Relaxed crystal structures

Cs2LiRuBr6 (P-3m1), relaxed in r2SCAN+rVV10:
{"group": "P-3m1", "cell": {"a": 7.448, "c": 6.291}, "sites": [["Cs", "2d", "1/3", "2/3", 0.2488], ["Li", "1a", 0, 0, 0], ["Ru", "1b", 0, 0, 0.5], ["Br", "6i", 0.1603, 0.8397, 0.7318]]}

Cs2ReBr6 (Fm-3m), relaxed in r2SCAN+rVV10:
{"group": "Fm-3m", "cell": {"a": 10.634}, "sites": [["Cs", "8c", 0.25, 0.25, 0.25], ["Re", "4a", 0, 0, 0], ["Br", "24e", 0.2374, 0, 0]]}

CsFeBr4 (P-1), relaxed in r2SCAN+rVV10:
{"group": "P-1", "cell": {"a": 6.663, "b": 7.254, "c": 9.497, "alpha": 106.68, "beta": 108.8, "gamma": 90.66}, "sites": [["Cs", "2i", 0.1936, 0.416, 0.2234], ["Fe", "2i", 0.304, 0.1319, 0.7511], ["Br", "2i", 0.0046, 0.9098, 0.1874], ["Br", "2i", 0.2388, 0.3612, 0.6142], ["Br", "2i", 0.3744, 0.8457, 0.5974], ["Br", "2i", 0.409, 0.7449, 0.0142]]}

Cs2AgFeBr6 (Fm-3m), relaxed in r2SCAN+rVV10:
{"group": "Fm-3m", "cell": {"a": 10.709}, "sites": [["Cs", "8c", 0.25, 0.25, 0.25], ["Fe", "4a", 0, 0, 0], ["Ag", "4b", 0.5, 0.5, 0.5], ["Br", "24e", 0.2389, 0, 0]]}

Cs2HgNiBr6 (Fm-3m), relaxed in r2SCAN+rVV10:
{"group": "Fm-3m", "cell": {"a": 10.701}, "sites": [["Cs", "8c", 0.25, 0.25, 0.25], ["Ni", "4a", 0, 0, 0], ["Hg", "4b", 0.5, 0.5, 0.5], ["Br", "24e", 0.2384, 0, 0]]}

Cs2CuFeBr6 (I4/mmm), relaxed in r2SCAN+rVV10:
{"group": "I4/mmm", "cell": {"a": 7.482, "c": 10.277}, "sites": [["Cs", "4d", 0, 0.5, 0.25], ["Cu", "2a", 0, 0, 0], ["Fe", "2b", 0, 0, 0.5], ["Br", "4e", 0, 0, 0.2427], ["Br", "8h", 0.2584, 0.2584, 0]]}

Cs2FeAuBr6 (I4/mmm), relaxed in r2SCAN+rVV10:
{"group": "I4/mmm", "cell": {"a": 7.704, "c": 10.443}, "sites": [["Cs", "4d", 0, 0.5, 0.25], ["Au", "2a", 0, 0, 0], ["Fe", "2b", 0, 0, 0.5], ["Br", "4e", 0, 0, 0.2453], ["Br", "8h", 0.2684, 0.2684, 0]]}

Cs2NiSnBr6 (Fm-3m), relaxed in r2SCAN+rVV10:
{"group": "Fm-3m", "cell": {"a": 10.87}, "sites": [["Cs", "8c", 0.25, 0.25, 0.25], ["Ni", "4a", 0, 0, 0], ["Sn", "4b", 0.5, 0.5, 0.5], ["Br", "24e", 0.2351, 0, 0]]}

Cs2CdPdBr6 (Fm-3m), relaxed in r2SCAN+rVV10:
{"group": "Fm-3m", "cell": {"a": 10.772}, "sites": [["Cs", "8c", 0.25, 0.25, 0.25], ["Pd", "4a", 0, 0, 0], ["Cd", "4b", 0.5, 0.5, 0.5], ["Br", "24e", 0.2445, 0, 0]]}

Cs2TcBr6 (Fm-3m), relaxed in r2SCAN+rVV10:
{"group": "Fm-3m", "cell": {"a": 10.628}, "sites": [["Cs", "8c", 0.25, 0.25, 0.25], ["Tc", "4a", 0, 0, 0], ["Br", "24e", 0.2377, 0, 0]]}

Cs3CoBr5 (I4/mcm), relaxed in r2SCAN+rVV10:
{"group": "I4/mcm", "cell": {"a": 9.476, "c": 15.045}, "sites": [["Cs", "4a", 0, 0, 0.25], ["Cs", "8h", 0.6581, 0.1581, 0], ["Co", "4b", 0, 0.5, 0.25], ["Br", "4c", 0, 0, 0], ["Br", "16l", 0.1444, 0.6444, 0.1569]]}

Cs2CuFeBr6 (I4/mmm), relaxed in r2SCANh:
{"group": "I4/mmm", "cell": {"a": 7.678, "c": 10.247}, "sites": [["Cs", "4d", 0, 0.5, 0.25], ["Cu", "2a", 0, 0, 0], ["Fe", "2b", 0, 0, 0.5], ["Br", "4e", 0, 0, 0.2368], ["Br", "8h", 0.2669, 0.2669, 0]]}
